Relaxed surfaces of K2Sb4O11 (R-3c)

Miller indices refer to the conventional cell with roughly a = 6.3 Å, c = 36.3 Å. A slab's termination, or an adsorbate's site, needn't be the most stable one. Unless it was free, the lattice is the bulk crystal's, which may come from another functional.

A (10-11) slab (16 K, 88 O and 32 Sb atoms), relaxed in r2SCAN:
136
Lattice="12.5494 0 0 3.2014 12.266 0 0 0 26.4395" pbc="T T F"
O 5.39 6.129 6.029
O 10.006 6.188 6.322
O 12.155 11.565 6.276
O 4.57 0.391 6.59
Sb 6.242 1.531 6.644
K 14.206 9.58 6.916
O 3.154 2.785 6.99
K 7.529 4.796 6.959
O 4.649 8.954 6.97
K 12.777 3.306 7.053
K 9.413 10.111 7.106
Sb 4.567 7.051 7.371
O 9.067 6.742 7.472
O 1.134 0.794 7.596
Sb 3.032 0.933 7.619
O 2.667 6.972 7.654
O 9.445 2.179 7.766
O 12.778 5.916 7.764
Sb 9.173 0.149 7.9
O 11.275 8.369 7.944
O 14.343 12.063 7.885
O 7.123 0.453 7.975
O 5.709 2.91 7.976
Sb 10.935 6.379 8.037
O 7.255 9.168 8.105
O 10.595 4.518 8.64
O 4.821 5.383 8.629
Sb 5.568 9.687 8.616
Sb 3.978 3.599 8.659
O 2.19 4.371 8.84
O 6.377 11.613 8.766
O 3.81 10.51 8.879
Sb 12.514 0.087 9.198
Sb 14.153 6.232 9.172
O 5.149 7.708 9.193
O 12.245 10.784 9.182
O 3.595 1.725 9.3
O 11.922 1.996 9.403
Sb 10.117 2.824 9.53
O 13.537 8.081 9.522
O 9.304 0.896 9.844
Sb 11.806 8.971 9.757
O 10.89 6.95 9.922
K 8.196 7.681 9.954
K 6.541 1.567 10.215
O 8.467 3.454 10.359
O 3.036 6.51 10.542
O 10.079 9.462 10.488
O 1.428 0.451 10.581
O 4.355 3.952 10.604
O 6.795 5.528 10.595
Sb 4.942 6.086 10.635
O 13.041 5.464 10.664
O 5.807 10.14 10.665
O 8.351 11.602 10.699
O 14.674 11.595 10.747
Sb 6.512 12.192 10.819
K 1.299 3.005 10.983
K 2.905 9.105 11.007
O 11.054 3.719 11.234
O 12.707 9.783 11.421
Sb 12.842 11.876 11.356
Sb 11.283 5.779 11.486
O 9.341 5.892 11.735
O 10.911 11.944 11.686
O 5.422 7.628 11.794
O 3.863 1.493 11.861
Sb 7.89 4.534 11.945
Sb 9.458 10.588 12.014
O 10.283 1.366 12.1
O 11.927 7.494 12.165
O 8.007 9.23 12.224
O 6.437 3.179 12.274
O 4.638 5.343 12.535
Sb 6.065 9.343 12.473
Sb 4.507 3.249 12.611
O 6.296 11.403 12.728
K 1.892 6.017 12.951
K 3.501 12.119 12.977
Sb 10.837 2.933 13.143
O 2.673 3.527 13.214
O 8.997 3.522 13.263
O 11.542 4.984 13.295
Sb 12.406 9.036 13.321
O 4.307 9.659 13.296
O 12.718 2.406 13.38
O 14.311 8.614 13.415
O 10.553 9.594 13.365
O 12.994 11.172 13.354
O 7.268 5.661 13.47
O 8.882 11.666 13.604
K 7.604 1.292 13.745
K 9.152 7.439 14.003
O 6.457 8.171 14.037
O 4.843 1.955 14.116
Sb 5.539 6.152 14.198
Sb 4.029 0.031 14.431
O 3.808 7.042 14.435
O 2.225 0.859 14.56
O 10.553 1.132 14.66
Sb 1.632 2.769 14.763
O 5.101 4.331 14.761
O 12.199 7.415 14.767
Sb 3.194 8.891 14.785
O 13.538 4.612 15.083
O 15.159 10.752 15.117
O 10.971 3.51 15.195
Sb 11.78 5.437 15.344
O 12.527 9.741 15.326
O 6.762 10.6 15.325
Sb 13.371 11.524 15.3
O 10.093 5.956 15.855
Sb 6.41 8.739 15.923
O 7.023 2.402 15.987
O 6.065 6.749 16.012
O 11.64 12.214 15.981
Sb 4.973 2.706 16.058
O 3.005 3.059 16.075
O 4.701 0.676 16.196
O 4.568 9.207 16.193
Sb 11.115 1.924 16.341
O 2.13 8.153 16.305
O 13.013 2.062 16.365
O 8.274 8.366 16.495
Sb 12.779 8.074 16.588
K 7.934 5.016 16.858
K 4.571 11.815 16.909
O 10.992 0.071 16.97
K 3.145 5.545 17.044
O 12.698 6.172 16.99
K 9.81 10.329 16.958
Sb 7.906 1.324 17.317
O 9.577 2.465 17.37
O 7.334 8.925 17.641
O 5.193 3.571 17.675
O 11.95 8.999 17.923

A (10-11) slab with H added as an adsorbate (1 H, 16 K, 88 O and 32 Sb atoms), relaxed in r2SCAN with the first 41 atoms held:
137
Lattice="12.5494 0 0 3.2014 12.266 0 0 0 26.4395" pbc="T T F"
O 5.39 6.129 6.029
O 10.006 6.188 6.322
O 12.155 11.565 6.276
O 4.57 0.391 6.59
Sb 6.242 1.531 6.644
K 14.206 9.58 6.916
O 3.154 2.785 6.99
K 7.529 4.796 6.959
O 4.649 8.954 6.97
K 12.777 3.306 7.053
K 9.413 10.111 7.106
Sb 4.567 7.051 7.371
O 9.067 6.742 7.472
O 1.134 0.794 7.596
Sb 3.032 0.933 7.619
O 2.667 6.972 7.654
O 9.445 2.179 7.766
O 12.778 5.916 7.764
Sb 9.173 0.149 7.9
O 11.275 8.369 7.944
O 14.343 12.063 7.885
O 7.123 0.453 7.975
O 5.709 2.91 7.976
Sb 10.935 6.379 8.037
O 7.255 9.168 8.105
O 10.595 4.518 8.64
O 4.821 5.383 8.629
Sb 5.568 9.687 8.616
Sb 3.978 3.599 8.659
O 2.19 4.371 8.84
O 6.377 11.613 8.766
O 3.81 10.51 8.879
Sb 12.514 0.087 9.198
Sb 14.153 6.232 9.172
O 5.149 7.708 9.193
O 12.245 10.784 9.182
O 3.595 1.725 9.3
O 11.922 1.996 9.403
O 13.537 8.081 9.522
O 9.304 0.896 9.844
O 10.89 6.95 9.922
Sb 10.117 2.827 9.529
Sb 11.809 8.974 9.757
K 8.205 7.684 9.951
K 6.573 1.558 10.205
O 8.476 3.463 10.385
O 10.084 9.462 10.496
O 1.429 0.448 10.58
O 4.341 3.969 10.612
O 6.791 5.543 10.644
O 3.039 6.501 10.565
O 13.049 5.475 10.674
Sb 4.943 6.104 10.656
O 5.811 10.12 10.668
O 8.356 11.605 10.702
O 14.68 11.605 10.754
Sb 6.505 12.162 10.801
K 1.27 3.006 10.992
K 2.902 9.114 11.013
O 11.056 3.73 11.254
O 12.712 9.799 11.433
Sb 12.846 11.888 11.361
Sb 11.287 5.793 11.499
O 10.915 11.957 11.707
O 9.338 5.901 11.77
O 5.387 7.622 11.831
O 3.851 1.468 11.866
Sb 7.894 4.534 11.978
Sb 9.469 10.595 12.013
O 10.277 1.364 12.129
O 11.926 7.512 12.18
O 8.009 9.241 12.242
O 6.441 3.172 12.275
Sb 4.489 3.212 12.508
Sb 6.065 9.336 12.49
O 4.675 5.282 12.646
O 6.287 11.401 12.723
K 1.91 6.041 12.955
K 3.502 12.134 12.98
Sb 10.839 2.941 13.159
O 2.702 3.534 13.252
O 8.999 3.535 13.311
O 11.562 5 13.32
Sb 12.416 9.061 13.336
O 4.311 9.671 13.318
O 12.723 2.419 13.421
O 14.329 8.65 13.44
O 10.558 9.617 13.381
O 12.995 11.188 13.388
O 7.267 5.607 13.573
O 8.887 11.704 13.592
K 7.606 1.315 13.787
K 9.154 7.474 13.986
O 4.868 2.044 14.104
O 6.457 8.172 14.063
Sb 5.552 6.153 14.3
Sb 4.026 0.023 14.401
O 3.816 7.049 14.502
O 2.254 0.888 14.57
O 10.542 1.184 14.707
Sb 1.644 2.782 14.783
O 12.272 7.444 14.775
Sb 3.206 8.925 14.814
O 13.584 4.632 15.106
O 15.164 10.791 15.149
O 10.99 3.569 15.266
O 5.167 4.484 15.252
Sb 11.821 5.475 15.348
O 6.736 10.631 15.316
Sb 13.371 11.561 15.326
O 12.51 9.782 15.377
O 10.162 6.078 15.857
Sb 6.438 8.781 15.947
O 8.417 0.004 16.003
Sb 4.959 2.674 16.016
O 6.954 2.482 16.146
O 3.028 3.054 16.148
O 6.115 6.82 16.092
O 4.72 0.685 16.16
O 4.587 9.236 16.219
O 14.687 8.217 16.345
Sb 11.124 1.97 16.389
O 13.039 2.066 16.376
O 8.324 8.448 16.469
K 8.064 4.988 16.568
Sb 12.784 8.115 16.613
K 3.008 5.683 16.871
K 4.541 11.812 16.891
O 10.972 0.113 17.013
O 12.747 6.202 17.001
K 9.885 10.335 17.005
Sb 7.922 1.319 17.389
O 9.529 2.506 17.376
O 7.415 9.018 17.636
O 5.061 3.114 17.934
O 11.984 9.008 17.99
H 4.194 2.944 18.319

A (10-11) slab with H added as an adsorbate (1 H, 16 K, 88 O and 32 Sb atoms), relaxed in r2SCAN with the first 41 atoms held:
137
Lattice="12.5494 0 0 3.2014 12.266 0 0 0 26.4395" pbc="T T F"
O 5.39 6.129 6.029
O 10.006 6.188 6.322
O 12.155 11.565 6.276
O 4.57 0.391 6.59
Sb 6.242 1.531 6.644
K 14.206 9.58 6.916
O 3.154 2.785 6.99
K 7.529 4.796 6.959
O 4.649 8.954 6.97
K 12.777 3.306 7.053
K 9.413 10.111 7.106
Sb 4.567 7.051 7.371
O 9.067 6.742 7.472
O 1.134 0.794 7.596
Sb 3.032 0.933 7.619
O 2.667 6.972 7.654
O 9.445 2.179 7.766
O 12.778 5.916 7.764
Sb 9.173 0.149 7.9
O 11.275 8.369 7.944
O 14.343 12.063 7.885
O 7.123 0.453 7.975
O 5.709 2.91 7.976
Sb 10.935 6.379 8.037
O 7.255 9.168 8.105
O 10.595 4.518 8.64
O 4.821 5.383 8.629
Sb 5.568 9.687 8.616
Sb 3.978 3.599 8.659
O 2.19 4.371 8.84
O 6.377 11.613 8.766
O 3.81 10.51 8.879
Sb 12.514 0.087 9.198
Sb 14.153 6.232 9.172
O 5.149 7.708 9.193
O 12.245 10.784 9.182
O 3.595 1.725 9.3
O 11.922 1.996 9.403
O 13.537 8.081 9.522
O 9.304 0.896 9.844
O 10.89 6.95 9.922
Sb 10.117 2.835 9.503
Sb 11.798 8.945 9.758
K 8.176 7.665 9.953
K 6.515 1.53 10.23
O 8.459 3.423 10.343
O 10.091 9.454 10.491
O 1.407 0.433 10.601
O 4.347 3.942 10.608
O 6.786 5.507 10.609
Sb 4.933 6.067 10.65
O 3.025 6.501 10.554
O 13.023 5.437 10.652
O 5.791 10.121 10.678
O 8.342 11.572 10.727
O 14.666 11.573 10.724
Sb 6.488 12.156 10.828
K 1.307 2.981 10.997
K 2.91 9.091 11.047
O 11.04 3.636 11.246
Sb 12.803 11.834 11.225
Sb 11.273 5.731 11.483
O 12.724 9.795 11.527
O 9.336 5.839 11.712
O 10.921 11.887 11.747
O 5.385 7.612 11.806
O 3.855 1.458 11.872
Sb 7.87 4.481 11.941
Sb 9.429 10.547 12.039
O 11.962 7.405 12.243
O 7.975 9.193 12.217
O 10.223 1.124 12.311
O 6.433 3.122 12.287
Sb 6.04 9.317 12.501
Sb 4.496 3.202 12.606
O 4.654 5.293 12.564
O 6.277 11.376 12.746
K 1.915 5.977 12.96
Sb 10.819 2.844 13.14
K 3.373 12.05 13.101
O 8.983 3.448 13.235
O 2.666 3.491 13.241
O 11.52 4.938 13.3
O 10.467 9.467 13.346
O 12.704 2.347 13.402
Sb 12.359 8.956 13.372
O 4.287 9.637 13.354
O 7.276 5.603 13.479
O 14.292 8.561 13.516
O 8.877 11.626 13.641
K 7.699 1.187 13.857
K 9.095 7.376 13.965
O 12.661 10.789 14.045
O 4.83 1.933 14.137
O 6.452 8.126 14.055
Sb 5.56 6.1 14.228
Sb 3.997 0.016 14.428
O 3.836 6.989 14.442
O 2.198 0.819 14.586
Sb 1.622 2.735 14.795
Sb 3.215 8.816 14.845
O 10.589 0.86 14.872
O 5.13 4.317 14.86
O 12.103 7.71 14.976
O 13.498 4.593 15.086
O 10.934 3.398 15.201
Sb 11.707 5.324 15.334
O 6.81 10.541 15.311
O 15.115 10.597 15.366
O 10.03 5.906 15.773
Sb 13.351 11.357 15.787
O 6.101 6.709 16.043
Sb 6.446 8.693 15.953
O 7.011 2.352 16.052
Sb 4.976 2.658 16.093
O 3.005 3.04 16.093
K 9.673 10.51 16.134
O 4.674 0.633 16.201
O 4.605 9.146 16.236
O 2.225 7.912 16.342
O 11.64 12.263 16.282
Sb 11.116 1.847 16.435
O 13.014 2.058 16.402
O 8.32 8.339 16.532
O 12.533 9.839 16.724
K 7.922 4.944 16.825
Sb 12.941 7.961 16.796
O 12.543 6.081 16.998
K 4.617 11.788 16.983
K 3.403 5.49 17.113
O 11.074 0.072 17.289
O 9.598 2.507 17.438
Sb 7.886 1.418 17.514
O 5.177 3.477 17.744
O 7.367 8.897 17.664
O 12.826 8.108 18.726
H 12.585 7.236 19.058

A (10-11) slab with H added as an adsorbate (1 H, 16 K, 88 O and 32 Sb atoms), relaxed in r2SCAN with the first 41 atoms held:
137
Lattice="12.5494 0 0 3.2014 12.266 0 0 0 26.4395" pbc="T T F"
O 5.39 6.129 6.029
O 10.006 6.188 6.322
O 12.155 11.565 6.276
O 4.57 0.391 6.59
Sb 6.242 1.531 6.644
K 14.206 9.58 6.916
O 3.154 2.785 6.99
K 7.529 4.796 6.959
O 4.649 8.954 6.97
K 12.777 3.306 7.053
K 9.413 10.111 7.106
Sb 4.567 7.051 7.371
O 9.067 6.742 7.472
O 1.134 0.794 7.596
Sb 3.032 0.933 7.619
O 2.667 6.972 7.654
O 9.445 2.179 7.766
O 12.778 5.916 7.764
Sb 9.173 0.149 7.9
O 11.275 8.369 7.944
O 14.343 12.063 7.885
O 7.123 0.453 7.975
O 5.709 2.91 7.976
Sb 10.935 6.379 8.037
O 7.255 9.168 8.105
O 10.595 4.518 8.64
O 4.821 5.383 8.629
Sb 5.568 9.687 8.616
Sb 3.978 3.599 8.659
O 2.19 4.371 8.84
O 6.377 11.613 8.766
O 3.81 10.51 8.879
Sb 12.514 0.087 9.198
Sb 14.153 6.232 9.172
O 5.149 7.708 9.193
O 12.245 10.784 9.182
O 3.595 1.725 9.3
O 11.922 1.996 9.403
O 13.537 8.081 9.522
O 9.304 0.896 9.844
O 10.89 6.95 9.922
Sb 10.119 2.825 9.528
Sb 11.807 8.972 9.756
K 8.204 7.689 9.952
K 6.569 1.553 10.207
O 8.476 3.459 10.381
O 10.083 9.463 10.493
O 1.431 0.451 10.574
O 4.337 3.977 10.615
O 6.788 5.542 10.63
O 3.037 6.501 10.568
O 13.045 5.471 10.679
Sb 4.943 6.109 10.656
O 5.813 10.117 10.659
O 8.355 11.599 10.691
O 14.682 11.613 10.756
Sb 6.507 12.166 10.795
K 1.267 3.007 10.989
K 2.898 9.116 11.013
O 11.046 3.731 11.273
O 12.72 9.791 11.426
Sb 12.844 11.883 11.356
Sb 11.282 5.791 11.509
O 10.915 11.952 11.702
O 9.331 5.903 11.764
O 5.386 7.623 11.825
O 3.862 1.471 11.86
Sb 7.889 4.535 11.958
Sb 9.466 10.596 12.012
O 10.242 1.368 12.13
O 11.938 7.504 12.184
O 8.01 9.241 12.243
O 6.441 3.176 12.267
Sb 4.485 3.218 12.51
Sb 6.063 9.341 12.484
O 4.695 5.28 12.67
O 6.266 11.41 12.699
K 1.924 6.04 12.962
K 3.504 12.141 12.976
Sb 10.815 2.928 13.174
O 2.692 3.546 13.239
O 8.976 3.539 13.332
Sb 12.427 9.058 13.331
O 4.303 9.657 13.3
O 12.705 2.455 13.407
O 11.484 5.021 13.362
O 10.574 9.621 13.363
O 13.029 11.175 13.371
O 7.289 5.619 13.55
O 14.337 8.617 13.456
O 8.855 11.715 13.569
K 7.569 1.289 13.768
K 9.173 7.514 14.034
O 4.86 2.061 14.107
O 6.461 8.183 14.052
Sb 5.59 6.152 14.325
Sb 3.995 0.03 14.387
O 2.225 0.919 14.518
O 3.852 7.029 14.546
O 10.6 1.193 14.696
Sb 1.623 2.798 14.769
O 12.234 7.433 14.784
Sb 3.233 8.915 14.816
O 13.553 4.643 15.09
O 15.198 10.781 15.139
O 6.571 10.661 15.239
O 10.936 3.594 15.32
O 5.26 4.478 15.301
Sb 13.4 11.552 15.302
Sb 11.798 5.481 15.38
O 12.58 9.757 15.37
Sb 6.477 8.819 15.934
O 11.651 12.25 15.879
Sb 4.923 2.655 16.032
K 8.167 4.584 15.962
O 10.163 6.112 16.011
O 3.005 3.109 16.117
O 6.304 6.831 16.069
O 4.577 0.695 16.162
O 6.884 2.316 16.177
O 4.606 9.177 16.241
O 2.167 8.196 16.349
Sb 11.1 1.959 16.417
O 13.018 2.08 16.368
O 8.39 8.844 16.442
Sb 12.817 8.124 16.591
K 3.009 5.673 16.883
K 4.571 11.819 16.862
O 10.98 0.082 16.999
O 12.749 6.201 17.012
Sb 7.878 1.106 17.363
O 9.451 2.4 17.359
O 7.399 9.03 17.662
O 4.994 3.109 17.945
O 11.999 8.861 18.048
K 9.731 7.611 18.219
H 4.129 2.909 18.317

A (10-11) slab with H added as an adsorbate (1 H, 16 K, 88 O and 32 Sb atoms, net moment 1 μB), relaxed in r2SCAN with the first 41 atoms held:
137
Lattice="12.5494 0 0 3.2014 12.266 0 0 0 26.4395" pbc="T T F"
O 5.39 6.129 6.029
O 10.006 6.188 6.322
O 12.155 11.565 6.276
O 4.57 0.391 6.59
Sb 6.242 1.531 6.644
K 14.206 9.58 6.916
O 3.154 2.785 6.99
K 7.529 4.796 6.959
O 4.649 8.954 6.97
K 12.777 3.306 7.053
K 9.413 10.111 7.106
Sb 4.567 7.051 7.371
O 9.067 6.742 7.472
O 1.134 0.794 7.596
Sb 3.032 0.933 7.619
O 2.667 6.972 7.654
O 9.445 2.179 7.766
O 12.778 5.916 7.764
Sb 9.173 0.149 7.9
O 11.275 8.369 7.944
O 14.343 12.063 7.885
O 7.123 0.453 7.975
O 5.709 2.91 7.976
Sb 10.935 6.379 8.037
O 7.255 9.168 8.105
O 10.595 4.518 8.64
O 4.821 5.383 8.629
Sb 5.568 9.687 8.616
Sb 3.978 3.599 8.659
O 2.19 4.371 8.84
O 6.377 11.613 8.766
O 3.81 10.51 8.879
Sb 12.514 0.087 9.198
Sb 14.153 6.232 9.172
O 5.149 7.708 9.193
O 12.245 10.784 9.182
O 3.595 1.725 9.3
O 11.922 1.996 9.403
O 13.537 8.081 9.522
O 9.304 0.896 9.844
O 10.89 6.95 9.922
Sb 10.118 2.825 9.536
Sb 11.805 8.972 9.758
K 8.185 7.692 9.977
K 6.559 1.563 10.206
O 8.479 3.454 10.382
O 3.044 6.5 10.548
O 10.078 9.464 10.498
O 1.429 0.446 10.573
O 4.349 3.954 10.601
O 6.798 5.514 10.598
O 13.043 5.467 10.662
Sb 4.953 6.095 10.651
O 5.835 10.125 10.678
O 8.357 11.612 10.71
O 14.675 11.603 10.748
Sb 6.504 12.162 10.816
K 1.297 3.002 10.987
K 2.907 9.108 10.98
O 11.067 3.731 11.242
O 12.7 9.794 11.419
Sb 12.846 11.89 11.361
Sb 11.285 5.785 11.49
O 9.343 5.896 11.749
O 10.913 11.96 11.7
O 3.826 1.495 11.838
O 5.453 7.614 11.793
Sb 7.893 4.543 11.969
Sb 9.463 10.595 12.02
O 10.293 1.39 12.09
O 11.922 7.506 12.153
O 6.445 3.173 12.266
O 8.011 9.239 12.267
Sb 4.502 3.238 12.533
Sb 6.068 9.323 12.525
O 4.671 5.312 12.569
O 6.294 11.412 12.73
K 1.892 6.019 12.925
K 3.527 12.142 12.972
Sb 10.857 2.942 13.151
O 2.707 3.536 13.248
O 4.268 9.666 13.197
O 9.018 3.536 13.289
O 11.579 4.995 13.302
Sb 12.411 9.04 13.31
O 12.997 11.207 13.334
O 12.745 2.43 13.393
O 14.31 8.632 13.382
O 10.562 9.612 13.38
O 7.26 5.642 13.509
O 8.903 11.682 13.61
K 7.597 1.345 13.769
K 9.124 7.447 14.035
O 4.869 1.969 14.054
O 6.375 8.163 14.104
Sb 5.545 6.206 14.25
O 3.763 7.026 14.389
Sb 7.22 12.262 14.419
O 2.253 0.897 14.58
O 10.599 1.168 14.646
Sb 3.215 8.908 14.732
Sb 1.657 2.777 14.783
O 12.23 7.445 14.754
O 5.14 4.371 14.909
O 13.597 4.622 15.101
O 15.165 10.782 15.068
O 11.022 3.533 15.215
Sb 11.839 5.46 15.34
O 12.519 9.79 15.305
O 6.765 10.63 15.309
Sb 13.399 11.552 15.265
O 8.454 0.043 15.92
Sb 4.969 2.685 15.936
O 10.171 5.987 15.867
O 4.576 9.226 16.047
O 4.765 0.708 16.149
O 3.054 3.08 16.129
O 5.945 6.726 16.099
Sb 6.461 8.737 16.123
O 6.98 2.532 16.2
Sb 11.157 1.937 16.34
O 14.676 8.222 16.277
K 9.83 10.273 16.271
O 13.058 2.062 16.384
O 8.251 8.327 16.355
Sb 12.786 8.12 16.58
K 8.04 5.268 16.846
K 3.105 5.733 16.875
O 10.98 0.087 16.96
O 12.77 6.209 16.973
K 4.631 11.658 17.027
Sb 7.981 1.296 17.369
O 9.609 2.479 17.367
O 5.186 3.327 17.78
O 11.901 9.044 17.877
O 6.199 9.377 17.988
H 7.051 9.242 18.419
